Relaxed structures from a DFT study of these cases:
- a 2-atom Bi cluster on Mo(110)
- a single Bi adatom on Mo(110)
- a 3-atom Bi cluster on Mo(110)
- a 4-atom Bi cluster on Mo(110)
- a 5-atom Bi cluster on Mo(110)
- a 6-atom Bi cluster on Mo(110)

They can include metastable forms and reference structures, such as a clean host or a free molecule. Learned potentials proposed many of the starting structures, and made any amorphous part.

A slab (Bi6Mo96), relaxed in r2SCAN+rVV10 with the first 48 atoms held:
102
Lattice="10.8887 -7.6995 0 7.2591 10.266 0 0 0 25.2" pbc="T T F"
Mo 7.259 -5.133 2
Mo 9.981 -5.133 2
Mo 3.63 -2.566 2
Mo 6.352 -2.566 2
Mo 9.074 -2.566 2
Mo 11.796 -2.566 2
Mo 0 0 2
Mo 2.722 0 2
Mo 5.444 0 2
Mo 8.166 0 2
Mo 10.889 0 2
Mo 13.611 0 2
Mo 1.815 2.566 2
Mo 4.537 2.566 2
Mo 7.259 2.566 2
Mo 9.981 2.566 2
Mo 12.704 2.566 2
Mo 15.426 2.566 2
Mo 3.63 5.133 2
Mo 6.352 5.133 2
Mo 9.074 5.133 2
Mo 11.796 5.133 2
Mo 5.444 7.7 2
Mo 8.166 7.7 2
Mo 9.074 -6.416 4.223
Mo 5.444 -3.85 4.223
Mo 8.166 -3.85 4.223
Mo 10.889 -3.85 4.223
Mo 1.815 -1.283 4.223
Mo 4.537 -1.283 4.223
Mo 7.259 -1.283 4.223
Mo 9.981 -1.283 4.223
Mo 12.704 -1.283 4.223
Mo 0.907 1.283 4.223
Mo 3.63 1.283 4.223
Mo 6.352 1.283 4.223
Mo 9.074 1.283 4.223
Mo 11.796 1.283 4.223
Mo 14.518 1.283 4.223
Mo 2.722 3.85 4.223
Mo 5.444 3.85 4.223
Mo 8.166 3.85 4.223
Mo 10.889 3.85 4.223
Mo 13.611 3.85 4.223
Mo 4.537 6.416 4.223
Mo 7.259 6.416 4.223
Mo 9.981 6.416 4.223
Mo 6.352 8.983 4.223
Mo 10.884 -7.696 6.388
Mo 7.259 -5.133 6.439
Mo 3.634 -2.57 6.388
Mo 5.443 -0.003 6.435
Mo 1.812 2.564 6.434
Mo 7.256 2.569 6.42
Mo 3.633 5.131 6.42
Mo 9.076 5.135 6.434
Mo 5.446 7.703 6.434
Mo 9.978 -5.126 6.453
Mo 6.359 -2.568 6.453
Mo 9.079 -2.559 6.458
Mo 11.8 -2.565 6.473
Mo 2.721 -0.002 6.451
Mo 8.166 0.004 6.473
Mo 10.889 0 6.459
Mo 13.611 -0.004 6.473
Mo 4.533 2.561 6.455
Mo 9.977 2.566 6.473
Mo 12.698 2.559 6.458
Mo 15.418 2.567 6.453
Mo 6.356 5.139 6.455
Mo 11.8 5.126 6.453
Mo 8.168 7.701 6.451
Mo 11.744 -6.472 8.547
Mo 4.502 -1.351 8.547
Mo 17.275 1.351 8.547
Mo 10.033 6.472 8.547
Mo 9.061 -6.407 8.596
Mo 5.457 -3.859 8.596
Mo 8.169 -3.847 8.576
Mo 1.815 -1.283 8.591
Mo 9.979 -1.286 8.592
Mo 6.334 1.286 8.599
Mo 11.798 1.286 8.592
Mo 2.73 3.834 8.599
Mo 13.609 3.847 8.576
Mo 8.158 3.866 8.599
Mo 4.555 6.414 8.599
Mo 10.865 -3.86 8.663
Mo 7.258 -1.309 8.663
Mo 12.69 -1.274 8.654
Mo 3.605 1.249 8.703
Mo 9.087 1.274 8.654
Mo 14.52 1.309 8.663
Mo 5.444 3.85 8.671
Mo 10.912 3.86 8.663
Mo 7.284 6.451 8.703
Bi 5.332 -0.143 10.903
Bi 1.717 2.413 10.903
Bi 9.172 5.286 10.903
Bi 5.556 7.843 10.903
Bi 7.06 2.708 10.978
Bi 3.829 4.992 10.978

A slab (Bi6Mo96), relaxed in r2SCAN+rVV10 with the first 48 atoms held:
102
Lattice="10.8887 -7.6995 0 7.2591 10.266 0 0 0 25.2" pbc="T T F"
Mo 7.259 -5.133 2
Mo 9.981 -5.133 2
Mo 3.63 -2.566 2
Mo 6.352 -2.566 2
Mo 9.074 -2.566 2
Mo 11.796 -2.566 2
Mo 0 0 2
Mo 2.722 0 2
Mo 5.444 0 2
Mo 8.166 0 2
Mo 10.889 0 2
Mo 13.611 0 2
Mo 1.815 2.566 2
Mo 4.537 2.566 2
Mo 7.259 2.566 2
Mo 9.981 2.566 2
Mo 12.704 2.566 2
Mo 15.426 2.566 2
Mo 3.63 5.133 2
Mo 6.352 5.133 2
Mo 9.074 5.133 2
Mo 11.796 5.133 2
Mo 5.444 7.7 2
Mo 8.166 7.7 2
Mo 9.074 -6.416 4.223
Mo 5.444 -3.85 4.223
Mo 8.166 -3.85 4.223
Mo 10.889 -3.85 4.223
Mo 1.815 -1.283 4.223
Mo 4.537 -1.283 4.223
Mo 7.259 -1.283 4.223
Mo 9.981 -1.283 4.223
Mo 12.704 -1.283 4.223
Mo 0.907 1.283 4.223
Mo 3.63 1.283 4.223
Mo 6.352 1.283 4.223
Mo 9.074 1.283 4.223
Mo 11.796 1.283 4.223
Mo 14.518 1.283 4.223
Mo 2.722 3.85 4.223
Mo 5.444 3.85 4.223
Mo 8.166 3.85 4.223
Mo 10.889 3.85 4.223
Mo 13.611 3.85 4.223
Mo 4.537 6.416 4.223
Mo 7.259 6.416 4.223
Mo 9.981 6.416 4.223
Mo 6.352 8.983 4.223
Mo 7.265 -5.125 6.439
Mo 9.996 -5.127 6.43
Mo 6.353 -2.551 6.43
Mo 11.795 -2.582 6.43
Mo 2.718 -0.005 6.442
Mo 8.152 -0.006 6.43
Mo 10.883 -0.008 6.439
Mo 13.603 -0.002 6.437
Mo 4.541 2.572 6.442
Mo 9.982 2.558 6.437
Mo 15.425 2.575 6.437
Mo 11.804 5.135 6.437
Mo 9.074 -2.567 6.456
Mo 5.436 0.006 6.452
Mo 16.324 0.006 6.487
Mo 1.823 2.561 6.452
Mo 7.255 2.576 6.453
Mo 12.704 2.566 6.476
Mo 3.639 5.132 6.453
Mo 6.357 5.141 6.464
Mo 9.083 5.127 6.487
Mo 8.161 7.691 6.464
Mo 10.879 7.701 6.453
Mo 7.264 10.257 6.453
Mo 9.119 -6.358 8.548
Mo 10.9 -3.858 8.549
Mo 5.484 -3.788 8.548
Mo 7.248 -1.275 8.549
Mo 12.663 -1.345 8.548
Mo 9.029 1.225 8.548
Mo 8.169 -3.847 8.582
Mo 4.521 -1.263 8.587
Mo 9.979 -1.286 8.582
Mo 0.931 1.275 8.587
Mo 3.63 1.283 8.58
Mo 6.328 1.292 8.587
Mo 14.497 1.298 8.64
Mo 2.738 3.83 8.587
Mo 10.91 3.835 8.64
Mo 5.45 3.858 8.586
Mo 7.259 6.416 8.607
Mo 9.068 8.974 8.586
Mo 11.778 1.258 8.709
Mo 8.148 3.845 8.66
Mo 13.629 3.875 8.709
Mo 4.538 6.397 8.66
Mo 9.98 6.435 8.66
Mo 6.37 8.988 8.66
Bi 13.416 -0.12 10.908
Bi 9.932 2.343 10.908
Bi 15.474 2.791 10.908
Bi 11.991 5.254 10.908
Bi 13.864 1.745 13.402
Bi 11.545 3.385 13.401

A slab (Bi6Mo96), relaxed in r2SCAN+rVV10 with the first 48 atoms held:
102
Lattice="10.8887 -7.6995 0 7.2591 10.266 0 0 0 25.2" pbc="T T F"
Mo 7.259 -5.133 2
Mo 9.981 -5.133 2
Mo 3.63 -2.566 2
Mo 6.352 -2.566 2
Mo 9.074 -2.566 2
Mo 11.796 -2.566 2
Mo 0 0 2
Mo 2.722 0 2
Mo 5.444 0 2
Mo 8.166 0 2
Mo 10.889 0 2
Mo 13.611 0 2
Mo 1.815 2.566 2
Mo 4.537 2.566 2
Mo 7.259 2.566 2
Mo 9.981 2.566 2
Mo 12.704 2.566 2
Mo 15.426 2.566 2
Mo 3.63 5.133 2
Mo 6.352 5.133 2
Mo 9.074 5.133 2
Mo 11.796 5.133 2
Mo 5.444 7.7 2
Mo 8.166 7.7 2
Mo 9.074 -6.416 4.223
Mo 5.444 -3.85 4.223
Mo 8.166 -3.85 4.223
Mo 10.889 -3.85 4.223
Mo 1.815 -1.283 4.223
Mo 4.537 -1.283 4.223
Mo 7.259 -1.283 4.223
Mo 9.981 -1.283 4.223
Mo 12.704 -1.283 4.223
Mo 0.907 1.283 4.223
Mo 3.63 1.283 4.223
Mo 6.352 1.283 4.223
Mo 9.074 1.283 4.223
Mo 11.796 1.283 4.223
Mo 14.518 1.283 4.223
Mo 2.722 3.85 4.223
Mo 5.444 3.85 4.223
Mo 8.166 3.85 4.223
Mo 10.889 3.85 4.223
Mo 13.611 3.85 4.223
Mo 4.537 6.416 4.223
Mo 7.259 6.416 4.223
Mo 9.981 6.416 4.223
Mo 6.352 8.983 4.223
Mo 14.522 -2.558 6.439
Mo 5.439 -0.001 6.419
Mo 13.62 0.019 6.414
Mo 7.265 2.567 6.43
Mo 9.984 2.56 6.447
Mo 12.706 2.572 6.443
Mo 9.075 5.132 6.385
Mo 5.435 7.685 6.42
Mo 10.885 7.697 6.432
Mo 7.256 10.257 6.43
Mo 9.986 -5.151 6.455
Mo 7.264 -5.131 6.462
Mo 12.711 -5.118 6.453
Mo 6.348 -2.562 6.472
Mo 9.071 -2.571 6.47
Mo 11.786 -2.573 6.462
Mo 2.714 -0.001 6.462
Mo 8.164 -0.003 6.468
Mo 10.881 0.002 6.46
Mo 4.54 2.578 6.464
Mo 15.425 2.574 6.452
Mo 6.351 5.131 6.451
Mo 11.803 5.133 6.455
Mo 8.162 7.693 6.452
Mo 8.22 3.91 8.542
Mo 9.941 6.362 8.545
Mo 8.159 -3.857 8.597
Mo 4.51 -1.283 8.596
Mo 9.937 -1.269 8.631
Mo 12.757 -1.22 8.569
Mo 17.198 1.237 8.555
Mo 0.913 1.278 8.625
Mo 6.356 1.277 8.586
Mo 11.784 1.297 8.588
Mo 14.511 1.287 8.57
Mo 10.893 3.834 8.588
Mo 13.613 3.847 8.586
Mo 2.773 3.897 8.645
Mo 4.55 6.42 8.559
Mo 7.265 6.413 8.597
Mo 10.842 -3.894 8.667
Mo 7.276 -1.292 8.652
Mo 3.639 1.299 8.669
Mo 9.106 1.282 8.665
Mo 16.316 3.841 8.656
Mo 5.448 3.872 8.659
Mo 12.697 6.394 8.662
Mo 9.06 8.952 8.71
Bi 11.764 -2.315 10.917
Bi 7.395 2.673 10.883
Bi 10.78 7.554 10.906
Bi 7.164 10.097 10.921
Bi 5.19 0.161 10.978
Bi 2.148 2.361 11.011

A slab (Bi6Mo96), relaxed in RPBE with the first 48 atoms held:
102
Lattice="10.9981 -7.7769 0 7.3321 10.3691 0 0 0 25.4533" pbc="T T F"
Mo 7.332 -5.185 2.02
Mo 10.081 -5.185 2.02
Mo 3.667 -2.592 2.02
Mo 6.416 -2.592 2.02
Mo 9.165 -2.592 2.02
Mo 11.915 -2.592 2.02
Mo 0 0 2.02
Mo 2.749 0 2.02
Mo 5.499 0 2.02
Mo 8.248 0 2.02
Mo 10.998 0 2.02
Mo 13.748 0 2.02
Mo 1.833 2.592 2.02
Mo 4.583 2.592 2.02
Mo 7.332 2.592 2.02
Mo 10.081 2.592 2.02
Mo 12.832 2.592 2.02
Mo 15.581 2.592 2.02
Mo 3.667 5.185 2.02
Mo 6.416 5.185 2.02
Mo 9.165 5.185 2.02
Mo 11.915 5.185 2.02
Mo 5.499 7.777 2.02
Mo 8.248 7.777 2.02
Mo 9.165 -6.481 4.265
Mo 5.499 -3.889 4.265
Mo 8.248 -3.889 4.265
Mo 10.998 -3.889 4.265
Mo 1.833 -1.296 4.265
Mo 4.583 -1.296 4.265
Mo 7.332 -1.296 4.265
Mo 10.081 -1.296 4.265
Mo 12.832 -1.296 4.265
Mo 0.916 1.296 4.265
Mo 3.667 1.296 4.265
Mo 6.416 1.296 4.265
Mo 9.165 1.296 4.265
Mo 11.915 1.296 4.265
Mo 14.664 1.296 4.265
Mo 2.749 3.889 4.265
Mo 5.499 3.889 4.265
Mo 8.248 3.889 4.265
Mo 10.998 3.889 4.265
Mo 13.748 3.889 4.265
Mo 4.583 6.48 4.265
Mo 7.332 6.48 4.265
Mo 10.081 6.48 4.265
Mo 6.416 9.073 4.265
Mo 9.166 5.184 6.443
Mo 7.338 -5.182 6.527
Mo 10.089 -5.206 6.516
Mo 6.409 -2.585 6.537
Mo 9.162 -2.598 6.537
Mo 11.906 -2.601 6.528
Mo 14.667 -2.584 6.504
Mo 2.741 -0.002 6.533
Mo 5.491 0.002 6.482
Mo 8.245 -0.002 6.535
Mo 10.991 0.002 6.525
Mo 13.758 0.02 6.473
Mo 1.843 2.607 6.519
Mo 4.585 2.603 6.533
Mo 7.337 2.591 6.493
Mo 10.084 2.587 6.51
Mo 12.833 2.598 6.51
Mo 15.581 2.598 6.516
Mo 6.416 5.182 6.515
Mo 11.921 5.186 6.519
Mo 5.489 7.76 6.481
Mo 8.245 7.772 6.519
Mo 10.993 7.778 6.497
Mo 7.331 10.359 6.494
Mo 12.883 -1.239 8.648
Mo 14.659 1.298 8.646
Mo 17.376 1.251 8.634
Mo 8.298 3.941 8.623
Mo 10.042 6.433 8.624
Mo 4.593 6.482 8.637
Mo 8.244 -3.896 8.676
Mo 10.954 -3.931 8.744
Mo 4.554 -1.291 8.685
Mo 7.352 -1.306 8.73
Mo 10.036 -1.281 8.716
Mo 0.92 1.29 8.711
Mo 6.417 1.289 8.677
Mo 9.198 1.29 8.743
Mo 11.899 1.308 8.666
Mo 2.798 3.931 8.73
Mo 5.498 3.91 8.737
Mo 10.998 3.876 8.665
Mo 13.753 3.887 8.665
Mo 16.48 3.882 8.732
Mo 7.339 6.477 8.673
Mo 12.828 6.459 8.736
Mo 3.673 1.312 8.76
Mo 9.151 9.043 8.799
Bi 11.867 -2.317 11.041
Bi 18.187 2.436 11.044
Bi 7.501 2.695 11.011
Bi 10.922 7.592 11.029
Bi 5.235 0.171 11.112
Bi 2.156 2.38 11.141

A slab (Bi6Mo96), relaxed in PBEsol with the first 48 atoms held:
102
Lattice="10.8412 -7.6659 0 7.2275 10.2212 0 0 0 25.0901" pbc="T T F"
Mo 7.227 -5.111 1.991
Mo 9.938 -5.111 1.991
Mo 3.614 -2.555 1.991
Mo 6.324 -2.555 1.991
Mo 9.034 -2.555 1.991
Mo 11.745 -2.555 1.991
Mo 0 0 1.991
Mo 2.71 0 1.991
Mo 5.42 0 1.991
Mo 8.13 0 1.991
Mo 10.841 0 1.991
Mo 13.552 0 1.991
Mo 1.807 2.555 1.991
Mo 4.517 2.555 1.991
Mo 7.227 2.555 1.991
Mo 9.937 2.555 1.991
Mo 12.649 2.555 1.991
Mo 15.359 2.555 1.991
Mo 3.614 5.111 1.991
Mo 6.324 5.111 1.991
Mo 9.035 5.111 1.991
Mo 11.745 5.111 1.991
Mo 5.42 7.666 1.991
Mo 8.13 7.666 1.991
Mo 9.034 -6.388 4.205
Mo 5.42 -3.833 4.205
Mo 8.13 -3.833 4.205
Mo 10.841 -3.833 4.205
Mo 1.807 -1.277 4.205
Mo 4.517 -1.277 4.205
Mo 7.227 -1.278 4.205
Mo 9.938 -1.278 4.205
Mo 12.649 -1.277 4.205
Mo 0.903 1.277 4.205
Mo 3.614 1.277 4.205
Mo 6.324 1.277 4.205
Mo 9.034 1.277 4.205
Mo 11.745 1.277 4.205
Mo 14.455 1.277 4.205
Mo 2.71 3.833 4.205
Mo 5.42 3.833 4.205
Mo 8.13 3.833 4.205
Mo 10.841 3.833 4.205
Mo 13.552 3.833 4.205
Mo 4.517 6.388 4.205
Mo 7.227 6.388 4.205
Mo 9.938 6.388 4.205
Mo 6.324 8.944 4.205
Mo 7.234 -5.107 6.432
Mo 9.94 -5.13 6.419
Mo 12.656 -5.094 6.417
Mo 6.32 -2.552 6.44
Mo 9.03 -2.559 6.441
Mo 11.735 -2.562 6.428
Mo 14.457 -2.548 6.412
Mo 2.703 -0.002 6.434
Mo 5.416 0 6.381
Mo 8.129 -0.004 6.441
Mo 10.833 0 6.431
Mo 13.561 0.019 6.382
Mo 9.941 2.55 6.417
Mo 4.519 2.565 6.436
Mo 7.232 2.555 6.395
Mo 12.649 2.56 6.413
Mo 15.358 2.563 6.422
Mo 6.323 5.11 6.422
Mo 9.036 5.11 6.354
Mo 11.752 5.111 6.425
Mo 5.411 7.651 6.39
Mo 8.128 7.661 6.425
Mo 10.838 7.664 6.399
Mo 7.225 10.213 6.396
Mo 4.498 -1.274 8.544
Mo 12.698 -1.216 8.519
Mo 17.127 1.233 8.508
Mo 6.327 1.266 8.536
Mo 11.73 1.293 8.548
Mo 14.446 1.28 8.527
Mo 10.848 3.818 8.548
Mo 13.554 3.828 8.545
Mo 8.179 3.886 8.494
Mo 9.899 6.339 8.497
Mo 4.534 6.39 8.524
Mo 10.795 -3.876 8.61
Mo 8.12 -3.839 8.56
Mo 7.244 -1.292 8.612
Mo 9.898 -1.263 8.597
Mo 0.908 1.274 8.571
Mo 3.622 1.296 8.623
Mo 9.067 1.275 8.621
Mo 16.245 3.827 8.612
Mo 2.755 3.877 8.601
Mo 5.423 3.855 8.617
Mo 7.228 6.385 8.558
Mo 12.646 6.367 8.617
Mo 9.021 8.916 8.666
Bi 7.354 2.65 10.831
Bi 11.725 -2.331 10.861
Bi 5.152 0.174 10.933
Bi 10.744 7.535 10.851
Bi 7.146 10.067 10.868
Bi 2.142 2.324 10.966

A slab (Bi6Mo96), relaxed in RPBE with the first 48 atoms held:
102
Lattice="10.9981 -7.7769 0 7.3321 10.3691 0 0 0 25.4533" pbc="T T F"
Mo 7.332 -5.185 2.02
Mo 10.081 -5.185 2.02
Mo 3.667 -2.592 2.02
Mo 6.416 -2.592 2.02
Mo 9.165 -2.592 2.02
Mo 11.915 -2.592 2.02
Mo 0 0 2.02
Mo 2.749 0 2.02
Mo 5.499 0 2.02
Mo 8.248 0 2.02
Mo 10.998 0 2.02
Mo 13.748 0 2.02
Mo 1.833 2.592 2.02
Mo 4.583 2.592 2.02
Mo 7.332 2.592 2.02
Mo 10.081 2.592 2.02
Mo 12.832 2.592 2.02
Mo 15.581 2.592 2.02
Mo 3.667 5.185 2.02
Mo 6.416 5.185 2.02
Mo 9.165 5.185 2.02
Mo 11.915 5.185 2.02
Mo 5.499 7.777 2.02
Mo 8.248 7.777 2.02
Mo 9.165 -6.481 4.265
Mo 5.499 -3.889 4.265
Mo 8.248 -3.889 4.265
Mo 10.998 -3.889 4.265
Mo 1.833 -1.296 4.265
Mo 4.583 -1.296 4.265
Mo 7.332 -1.296 4.265
Mo 10.081 -1.296 4.265
Mo 12.832 -1.296 4.265
Mo 0.916 1.296 4.265
Mo 3.667 1.296 4.265
Mo 6.416 1.296 4.265
Mo 9.165 1.296 4.265
Mo 11.915 1.296 4.265
Mo 14.664 1.296 4.265
Mo 2.749 3.889 4.265
Mo 5.499 3.889 4.265
Mo 8.248 3.889 4.265
Mo 10.998 3.889 4.265
Mo 13.748 3.889 4.265
Mo 4.583 6.48 4.265
Mo 7.332 6.48 4.265
Mo 10.081 6.48 4.265
Mo 6.416 9.073 4.265
Mo 7.337 -5.178 6.508
Mo 10.094 -5.179 6.492
Mo 6.417 -2.578 6.492
Mo 9.165 -2.592 6.519
Mo 11.913 -2.606 6.492
Mo 2.745 -0.007 6.508
Mo 5.492 0.005 6.516
Mo 8.236 -0.006 6.492
Mo 10.993 -0.007 6.508
Mo 13.738 0 6.502
Mo 1.84 2.587 6.516
Mo 4.587 2.599 6.508
Mo 7.33 2.6 6.52
Mo 10.085 2.583 6.502
Mo 12.831 2.592 6.542
Mo 15.577 2.601 6.502
Mo 3.674 5.185 6.52
Mo 6.422 5.194 6.529
Mo 11.924 5.184 6.502
Mo 8.242 7.768 6.529
Mo 10.99 7.776 6.52
Mo 7.334 10.362 6.52
Mo 16.486 0.008 6.551
Mo 9.176 5.177 6.551
Mo 9.205 -6.425 8.632
Mo 11.011 -3.897 8.626
Mo 5.538 -3.832 8.632
Mo 12.792 -1.353 8.632
Mo 7.319 -1.288 8.626
Mo 9.125 1.24 8.632
Mo 8.249 -3.888 8.659
Mo 4.571 -1.281 8.666
Mo 10.081 -1.297 8.659
Mo 0.935 1.29 8.666
Mo 3.666 1.296 8.656
Mo 6.397 1.302 8.666
Mo 14.641 1.313 8.726
Mo 2.761 3.873 8.666
Mo 5.503 3.894 8.663
Mo 8.23 3.881 8.733
Mo 11.022 3.872 8.726
Mo 4.581 6.461 8.733
Mo 7.332 6.481 8.682
Mo 10.083 6.501 8.732
Mo 6.434 9.081 8.733
Mo 9.161 9.067 8.663
Mo 11.897 1.271 8.798
Mo 13.765 3.914 8.798
Bi 13.567 -0.124 11.04
Bi 10.025 2.381 11.04
Bi 15.638 2.805 11.042
Bi 12.096 5.309 11.042
Bi 13.999 1.764 13.669
Bi 11.666 3.414 13.668

A slab (Bi6Mo96), relaxed in PBEsol with the first 48 atoms held:
102
Lattice="10.8412 -7.6659 0 7.2275 10.2212 0 0 0 25.0901" pbc="T T F"
Mo 7.227 -5.111 1.991
Mo 9.938 -5.111 1.991
Mo 3.614 -2.555 1.991
Mo 6.324 -2.555 1.991
Mo 9.034 -2.555 1.991
Mo 11.745 -2.555 1.991
Mo 0 0 1.991
Mo 2.71 0 1.991
Mo 5.42 0 1.991
Mo 8.13 0 1.991
Mo 10.841 0 1.991
Mo 13.552 0 1.991
Mo 1.807 2.555 1.991
Mo 4.517 2.555 1.991
Mo 7.227 2.555 1.991
Mo 9.937 2.555 1.991
Mo 12.649 2.555 1.991
Mo 15.359 2.555 1.991
Mo 3.614 5.111 1.991
Mo 6.324 5.111 1.991
Mo 9.035 5.111 1.991
Mo 11.745 5.111 1.991
Mo 5.42 7.666 1.991
Mo 8.13 7.666 1.991
Mo 9.034 -6.388 4.205
Mo 5.42 -3.833 4.205
Mo 8.13 -3.833 4.205
Mo 10.841 -3.833 4.205
Mo 1.807 -1.277 4.205
Mo 4.517 -1.277 4.205
Mo 7.227 -1.278 4.205
Mo 9.938 -1.278 4.205
Mo 12.649 -1.277 4.205
Mo 0.903 1.277 4.205
Mo 3.614 1.277 4.205
Mo 6.324 1.277 4.205
Mo 9.034 1.277 4.205
Mo 11.745 1.277 4.205
Mo 14.455 1.277 4.205
Mo 2.71 3.833 4.205
Mo 5.42 3.833 4.205
Mo 8.13 3.833 4.205
Mo 10.841 3.833 4.205
Mo 13.552 3.833 4.205
Mo 4.517 6.388 4.205
Mo 7.227 6.388 4.205
Mo 9.938 6.388 4.205
Mo 6.324 8.944 4.205
Mo 7.231 -5.106 6.411
Mo 9.951 -5.105 6.399
Mo 9.034 -2.555 6.425
Mo 11.743 -2.57 6.399
Mo 6.325 -2.541 6.399
Mo 2.706 -0.006 6.41
Mo 5.413 0.005 6.422
Mo 8.118 -0.006 6.399
Mo 10.838 -0.005 6.411
Mo 13.545 0 6.402
Mo 9.94 2.549 6.402
Mo 1.814 2.55 6.421
Mo 4.522 2.562 6.41
Mo 7.225 2.566 6.422
Mo 12.648 2.555 6.447
Mo 15.356 2.561 6.402
Mo 3.624 5.112 6.422
Mo 6.33 5.12 6.434
Mo 11.751 5.111 6.402
Mo 8.125 7.657 6.434
Mo 10.831 7.665 6.423
Mo 7.23 10.211 6.422
Mo 16.254 0.006 6.453
Mo 9.042 5.105 6.454
Mo 9.078 -6.333 8.505
Mo 5.458 -3.773 8.506
Mo 8.134 -3.829 8.538
Mo 10.852 -3.841 8.51
Mo 4.501 -1.257 8.543
Mo 7.216 -1.27 8.51
Mo 9.935 -1.282 8.538
Mo 12.61 -1.338 8.505
Mo 8.99 1.222 8.506
Mo 0.928 1.269 8.543
Mo 3.614 1.278 8.535
Mo 6.3 1.286 8.543
Mo 2.727 3.813 8.543
Mo 5.424 3.838 8.544
Mo 9.031 8.939 8.544
Mo 14.438 1.29 8.584
Mo 8.112 3.828 8.614
Mo 10.858 3.821 8.583
Mo 4.519 6.369 8.614
Mo 7.228 6.388 8.563
Mo 9.936 6.408 8.614
Mo 6.343 8.948 8.614
Mo 11.726 1.251 8.663
Mo 13.57 3.859 8.664
Bi 13.355 -0.096 10.86
Bi 9.913 2.339 10.86
Bi 15.385 2.772 10.86
Bi 11.94 5.206 10.86
Bi 13.804 1.738 13.372
Bi 11.491 3.374 13.372
